Relaxed structures from a DFT study of the gas-phase reaction Al(CH3CH(CH3)O)(CH3)2 + Si(O)(OSiH3)3 → Al(CH3C(CH3)O)(CH3)2 + Si(OH)(OSiH3)3; second reactant: a molecular model of a non-bridging oxygen, surface modeled: silica

They can include metastable forms and fragments. Learned potentials proposed many of the starting structures.

The reactants' complex (1 Al, 5 C, 22 H, 5 O and 4 Si atoms, doublet), relaxed in ωB97X-D3(BJ):
37
pbc="F F F"
Al 0.589 1.039 -1.364
C 0.076 2.905 0.085
H -0.667 3.399 -0.547
H -0.266 2.247 0.891
H 1.077 3.339 0.158
C 1.562 2.067 -2.695
H 1.913 1.396 -3.497
H 0.926 2.835 -3.163
H 2.448 2.562 -2.266
C -2.924 0.343 -0.241
H -2.473 1.003 0.516
H -3.53 0.963 -0.921
H -3.59 -0.367 0.274
C -1.843 -0.39 -1.03
H -1.248 -0.99 -0.311
C -2.432 -1.344 -2.063
H -1.628 -1.858 -2.612
H -3.067 -2.105 -1.581
H -3.041 -0.783 -2.79
O -1.008 0.546 -1.68
O 1.465 0.141 -0.189
Si 1.265 -0.605 1.214
O 1.018 -2.202 1.034
Si 0.617 -3.251 -0.161
H 0.761 -2.601 -1.489
H -0.791 -3.689 0.017
H 1.514 -4.43 -0.084
O 2.583 -0.39 2.139
Si 3.86 0.63 1.974
H 4.733 0.206 0.851
H 3.385 2.017 1.718
H 4.631 0.604 3.241
O -0.034 0.012 1.994
Si -1.201 -0.668 2.931
H -2.137 0.411 3.331
H -0.602 -1.285 4.142
H -1.94 -1.707 2.17
